Relaxed structures: Ibam SiSe2(100) on C2/c Ta2O5(100)

2 cells of SiSe2(100) on 4 of Ta2O5(100), with [011] along [001]; the film is strained by −0.6% and −4.9% in the plane and +0.6% along its normal. The learned potential PET-MAD placed the film on the substrate, for up to three pairs of terminations. DFT then relaxed up to 6 Å on each side of the interface, with the rest of the substrate held and the rest of the film rigid, and the same atoms of each slab alone.

The interface (120 O, 48 Se, 24 Si and 48 Ta atoms), relaxed in r2SCAN+rVV10:
240
Lattice="0 11.0218 0 -9.6756 -5.5109 0 0 0 51.2" pbc="T T F"
O -9.538 -0.369 6.829
O -4.7 -0.369 6.829
O -4.986 2.387 6.827
O -0.148 2.388 6.827
O -9.538 5.141 6.829
O -4.7 5.141 6.829
O -4.986 7.898 6.827
O -0.148 7.898 6.827
O -7.406 -3.392 7.642
Ta -8.602 -1.865 7.636
Ta -3.764 -1.865 7.636
O -7.12 -0.635 7.641
O -2.282 -0.635 7.641
Ta -5.921 0.892 7.635
Ta -1.083 0.892 7.635
O -7.406 2.119 7.642
O -2.568 2.119 7.642
Ta -8.602 3.646 7.636
Ta -3.764 3.646 7.636
O -7.12 4.876 7.641
O -2.282 4.876 7.641
Ta -5.921 6.403 7.635
Ta -1.083 6.403 7.635
O -2.568 7.63 7.642
O -9.184 -1.774 9.432
O -4.346 -1.774 9.432
O -5.333 0.986 9.43
O -0.495 0.986 9.43
O -9.184 3.737 9.432
O -4.346 3.737 9.432
O -5.333 6.497 9.43
O -0.495 6.497 9.43
O -6.977 -2.647 10.769
O -7.536 0.108 10.77
O -2.699 0.109 10.77
O -6.977 2.864 10.769
O -2.139 2.864 10.769
O -7.536 5.619 10.77
O -2.699 5.619 10.77
O -2.139 8.375 10.769
Ta -8.48 -1.416 11.164
Ta -3.643 -1.416 11.164
Ta -6.031 1.339 11.164
Ta -1.194 1.339 11.164
Ta -8.48 4.095 11.164
Ta -3.643 4.095 11.164
Ta -6.031 6.85 11.164
Ta -1.194 6.85 11.164
O -9.328 -3.22 11.978
O -5.186 -0.465 11.978
O -9.328 2.291 11.978
O -4.49 2.291 11.978
O -5.186 5.046 11.978
O -0.348 5.046 11.978
O -4.49 7.802 11.978
O -0.348 10.557 11.978
O -7.604 -1.535 13.082
O -2.767 -1.535 13.082
O -6.909 1.221 13.082
O -2.071 1.221 13.082
O -7.604 3.976 13.082
O -2.767 3.976 13.082
O -6.909 6.732 13.082
O -2.071 6.731 13.082
Ta -8.444 -3.323 13.899
Ta -6.069 -0.568 13.899
Ta -1.231 -0.568 13.899
Ta -8.444 2.188 13.899
Ta -3.607 2.188 13.899
Ta -6.069 4.943 13.899
Ta -1.231 4.943 13.899
Ta -3.607 7.699 13.899
O -9.402 -4.852 14.285
O -5.111 -2.096 14.285
O -9.402 0.659 14.285
O -4.565 0.659 14.285
O -5.111 3.414 14.285
O -0.273 3.415 14.285
O -4.565 6.17 14.285
O -0.273 8.925 14.285
O -7.717 -2.963 15.63
O -6.797 -0.207 15.63
O -1.959 -0.207 15.63
O -7.717 2.548 15.63
O -2.879 2.548 15.63
O -6.797 5.304 15.63
O -1.959 5.304 15.63
O -2.879 8.059 15.63
O -9.402 -1.074 16.975
O -4.565 -1.074 16.975
O -5.111 1.682 16.975
O -0.273 1.682 16.975
O -9.402 4.437 16.975
O -4.565 4.437 16.975
O -5.111 7.193 16.975
O -0.273 7.193 16.975
Ta -8.444 -2.603 17.361
Ta -6.069 0.153 17.361
Ta -1.231 0.153 17.361
Ta -8.444 2.908 17.361
Ta -3.607 2.908 17.361
Ta -6.069 5.664 17.361
Ta -1.231 5.664 17.361
Ta -3.607 8.419 17.361
O -6.909 -1.635 18.178
O -7.604 1.12 18.178
O -2.767 1.12 18.178
O -6.909 3.876 18.178
O -2.071 3.876 18.178
O -7.604 6.631 18.178
O -2.767 6.631 18.178
O -2.071 9.387 18.178
O -9.328 -2.707 19.288
O -5.184 0.05 19.279
O -0.35 0.055 19.291
O -9.33 2.805 19.284
O -4.49 2.811 19.287
O -5.184 5.563 19.29
O -0.349 5.564 19.281
O -4.489 8.322 19.284
Ta -8.49 -4.493 20.123
Ta -6.031 -1.743 20.096
Ta -8.481 1.015 20.094
Ta -3.644 1.012 20.084
Ta -6.026 3.776 20.121
Ta -1.195 3.767 20.087
Ta -3.644 6.524 20.094
Ta -1.192 9.281 20.092
O -6.981 -3.266 20.489
O -7.529 -0.511 20.484
O -2.695 -0.514 20.49
O -6.987 2.247 20.491
O -2.142 2.24 20.49
O -7.533 5 20.486
O -2.699 4.998 20.494
O -2.141 7.753 20.488
O -5.329 -1.381 21.834
O -9.193 1.327 21.835
O -4.398 1.355 21.8
O -0.455 4.122 21.805
O -4.367 6.909 21.819
O -0.461 9.589 21.826
O -9.168 -4.176 21.869
O -5.339 4.125 21.858
O -2.252 0.207 23.436
O -2.564 2.971 23.446
O -7.412 -2.534 23.531
O -7.365 2.921 23.499
O -2.301 5.749 23.491
Ta -5.908 -1.294 23.627
Ta -8.606 1.435 23.623
Ta -3.734 1.443 23.559
Ta -1.106 4.225 23.571
O -7.142 5.699 23.601
Ta -3.772 6.988 23.605
Ta -1.066 9.716 23.606
Ta -8.593 -4.045 23.684
O -7.12 0.2 23.714
Ta -5.932 4.197 23.67
O -2.557 8.494 23.681
O -5.022 -2.803 24.446
O -9.573 -0.057 24.426
O -4.633 -0.067 24.396
O -4.929 2.688 24.418
O -0.202 2.719 24.403
O -4.683 5.499 24.424
O -0.102 8.213 24.436
O -9.569 5.441 24.474
Se -6.713 3.8 26.532
Se -7.851 -3.563 26.573
Se -2.879 4.537 26.614
Se -1.92 0.966 26.696
Si -4.804 4.204 27.738
Si -0.027 1.431 27.83
Si -7.231 5.632 27.779
Si -2.435 2.772 27.964
Se -5.354 6.036 28.965
Se -4.344 2.476 29.142
Se -9.019 5.184 29.089
Se -0.587 3.134 29.221
Se -6.649 -1.688 29.589
Se -3.028 -0.95 29.596
Se -7.873 1.796 29.586
Se -1.816 6.576 29.588
Si -4.839 -1.323 30.906
Si -7.262 0.054 30.901
Si -0.008 6.942 30.903
Si -2.424 8.32 30.901
Se -9.073 -0.318 32.21
Se -5.452 0.424 32.213
Se -4.235 7.948 32.21
Se -0.614 8.69 32.213
Se -7.868 -3.706 32.614
Se -1.817 1.059 32.617
Se -6.654 3.814 32.617
Se -3.03 4.56 32.614
Si -0.004 1.432 33.927
Si -2.424 2.81 33.92
Si -4.841 4.187 33.927
Si -7.262 5.565 33.92
Se -4.235 2.437 35.233
Se -0.614 3.179 35.236
Se -9.073 5.192 35.233
Se -5.452 5.935 35.236
Se -6.654 -1.697 35.64
Se -3.03 -0.951 35.637
Se -7.868 1.805 35.637
Se -1.817 6.569 35.64
Si -7.262 0.054 36.944
Si -2.424 8.321 36.944
Si -4.841 -1.324 36.951
Si -0.004 6.942 36.951
Se -9.073 -0.318 38.256
Se -5.452 0.424 38.259
Se -4.235 7.948 38.256
Se -0.614 8.69 38.259
Se -7.868 -3.706 38.66
Se -1.817 1.059 38.663
Se -6.654 3.814 38.663
Se -3.03 4.56 38.66
Si -0.004 1.431 39.965
Si -2.423 2.81 39.961
Si -4.842 4.187 39.965
Si -7.261 5.566 39.961
Se -4.237 2.439 41.27
Se -0.611 3.179 41.271
Se -9.075 5.195 41.27
Se -5.449 5.935 41.271
Se -6.669 -1.725 41.78
Se -3.018 -0.946 41.769
Se -7.855 1.81 41.769
Se -1.831 6.541 41.78
Si -4.841 -1.33 43.058
Si -7.262 0.047 43.061
Si -0.003 6.936 43.058
Si -2.424 8.313 43.061
Se -9.088 -0.343 44.345
Se -5.435 0.443 44.338
Se -4.25 7.924 44.345
Se -0.597 8.709 44.338

The strained slab of Ibam SiSe2(100) alone (48 Se and 24 Si atoms), relaxed in r2SCAN+rVV10:
72
Lattice="0 11.0218 0 -9.6756 -5.5109 0 0 0 32" pbc="T T F"
Se -6.649 3.872 7.067
Se -2.962 4.519 7.117
Se -7.901 -3.63 7.164
Se -1.838 0.967 7.209
Si -4.824 4.209 8.363
Si -7.233 5.614 8.394
Si -0.014 1.41 8.476
Si -2.444 2.76 8.451
Se -5.375 6.008 9.63
Se -4.317 2.429 9.68
Se -9.012 5.165 9.735
Se -0.651 3.144 9.788
Se -6.657 -1.697 10.212
Se -3.029 -0.949 10.215
Se -7.871 1.798 10.21
Se -1.82 6.573 10.209
Si -4.844 -1.324 11.524
Si -7.263 0.051 11.519
Si -0.008 6.942 11.522
Si -2.426 8.321 11.519
Se -9.075 -0.318 12.828
Se -5.454 0.424 12.831
Se -4.237 7.948 12.828
Se -0.616 8.691 12.831
Se -7.87 -3.706 13.232
Se -1.818 1.059 13.235
Se -6.656 3.814 13.235
Se -3.032 4.561 13.232
Si -0.006 1.432 14.546
Si -2.426 2.81 14.539
Si -4.843 4.188 14.546
Si -7.264 5.566 14.539
Se -4.237 2.437 15.851
Se -0.616 3.18 15.854
Se -9.075 5.193 15.851
Se -5.454 5.935 15.854
Se -6.656 -1.697 16.258
Se -3.032 -0.95 16.256
Se -7.87 1.805 16.256
Se -1.818 6.57 16.258
Si -4.843 -1.323 17.569
Si -7.264 0.055 17.562
Si -0.006 6.943 17.569
Si -2.426 8.321 17.562
Se -9.075 -0.318 18.875
Se -5.454 0.424 18.877
Se -4.237 7.948 18.875
Se -0.616 8.691 18.877
Se -7.87 -3.706 19.279
Se -1.818 1.059 19.281
Se -6.656 3.814 19.281
Se -3.032 4.561 19.279
Si -0.006 1.431 20.583
Si -2.425 2.811 20.579
Si -4.844 4.187 20.583
Si -7.263 5.566 20.579
Se -4.239 2.44 21.889
Se -0.613 3.18 21.889
Se -9.076 5.195 21.889
Se -5.45 5.935 21.889
Se -6.671 -1.725 22.398
Se -3.019 -0.945 22.388
Se -7.857 1.81 22.388
Se -1.833 6.542 22.398
Si -4.843 -1.33 23.677
Si -7.264 0.047 23.679
Si -0.005 6.936 23.677
Si -2.426 8.313 23.679
Se -9.09 -0.342 24.964
Se -5.436 0.443 24.956
Se -4.252 7.924 24.964
Se -0.599 8.71 24.956
